Relaxed surfaces of PtIrGaSiS2 (P21)

Miller indices refer to the conventional cell with roughly a = 5.9 Å, b = 5.9 Å, c = 6.0 Å, beta = 116.0°. A slab's termination, or an adsorbate's site, needn't be the most stable one. Unless it was free, the lattice is the bulk crystal's, which may come from another functional.

A (100) slab (4 Ga, 4 Ir, 4 Pt, 8 S and 4 Si atoms), relaxed in r2SCAN:
24
Lattice="5.9804 0 0 0 6.1203 0 0 0 23.6072" pbc="T T F"
S 5.342 5.352 7.063
S 3.608 2.21 7.346
Ir 5.935 1.327 7.905
Pt 3.071 4.586 7.862
Ga 0.76 3.732 8.041
Si 2.191 0.715 8.207
Si 5.196 0.649 9.94
Ga 3.745 3.727 10.068
Ir 3.003 6.062 10.319
Pt 5.97 2.827 10.377
S 0.676 5.327 10.894
S 2.297 2.14 10.959
S 5.287 3.004 12.648
S 3.666 5.937 12.713
Pt 2.979 2.317 13.23
Ir 0.012 5.203 13.288
Ga 0.755 1.417 13.539
Si 2.206 4.495 13.667
Si 5.181 4.428 15.4
Ga 3.75 1.412 15.566
Pt 0.081 0.558 15.745
Ir 2.944 3.817 15.702
S 0.617 2.934 16.261
S 2.352 5.912 16.545

A (001) slab (4 Ga, 4 Ir, 4 Pt, 8 S and 4 Si atoms), relaxed in r2SCAN:
24
Lattice="5.968 0 0 0 5.9804 0 0 0 24.8934" pbc="T T F"
S 2.675 4.176 6.176
Ga 0.938 3.762 7.422
Pt 4.327 3.886 7.719
S 1.039 0.655 9.02
Si 3.984 2.243 9.378
Ir 0.228 3.023 9.592
Ir 3.229 0.073 9.795
Si 5.455 5.219 9.796
S 2.491 3.705 10.292
S 5.921 2.289 11.813
Ga 2.687 0.788 12.047
Pt 5.087 5.962 12.036
Ga 4.398 3.778 12.847
Pt 1.997 2.972 12.857
S 1.163 5.279 13.081
S 4.593 0.715 14.601
Si 1.629 2.229 15.097
Ir 3.855 3.063 15.098
Ir 0.889 0.033 15.302
Si 3.101 5.233 15.516
S 0.077 3.645 15.873
Pt 2.758 0.896 17.174
Ga 0.179 0.772 17.472
S 4.41 1.185 18.718

A (20-1) slab (8 Ga, 8 Ir, 8 Pt, 16 S and 8 Si atoms), relaxed in r2SCAN:
48
Lattice="5.9804 0 0 0 11.2932 0 0 0 27.799" pbc="T T F"
S 3.459 3.528 7.231
Ir 5.88 3.01 8.25
S 5.263 0.779 8.383
Ga 3.916 5.219 8.645
Si 2.097 2.689 8.771
Pt 3.077 0.64 9.529
Pt 0.064 5.496 9.604
Ga 0.746 0.029 10.031
S 3.573 9.633 10.124
Si 5.272 3.419 10.342
S 2.298 5.442 10.319
Ir 3.039 3.176 10.95
Ir 5.914 9.201 11.087
S 5.33 6.983 11.35
Si 2.163 8.82 11.654
Ga 3.767 1.017 11.847
S 0.761 2.805 11.851
Pt 2.986 6.709 12.258
Pt 0.013 0.398 12.538
Ga 0.755 6.081 13.045
S 3.685 4.286 13.056
Si 5.212 9.587 13.203
S 2.314 0.083 13.379
Ir 0.032 3.908 13.945
Ir 3.022 9.155 13.854
S 5.304 1.686 14.42
Si 2.222 3.476 14.596
S 0.695 8.777 14.743
Ga 3.745 6.982 14.754
Pt 3.003 1.372 15.261
Pt 5.976 6.354 15.541
S 3.752 10.258 15.948
Ga 0.777 0.753 15.952
Si 5.153 4.242 16.145
S 2.34 6.08 16.449
Ir 2.924 3.862 16.712
Ir 0.049 9.887 16.849
S 5.288 7.621 17.48
Si 2.282 9.644 17.457
S 0.583 3.43 17.675
Ga 3.736 1.741 17.768
Pt 3.055 7.566 18.194
Pt 0.087 1.13 18.27
Si 5.087 10.374 19.028
Ga 0.926 7.844 19.154
S 2.273 0.991 19.416
Ir 2.889 10.053 19.549
S 0.469 9.535 20.568
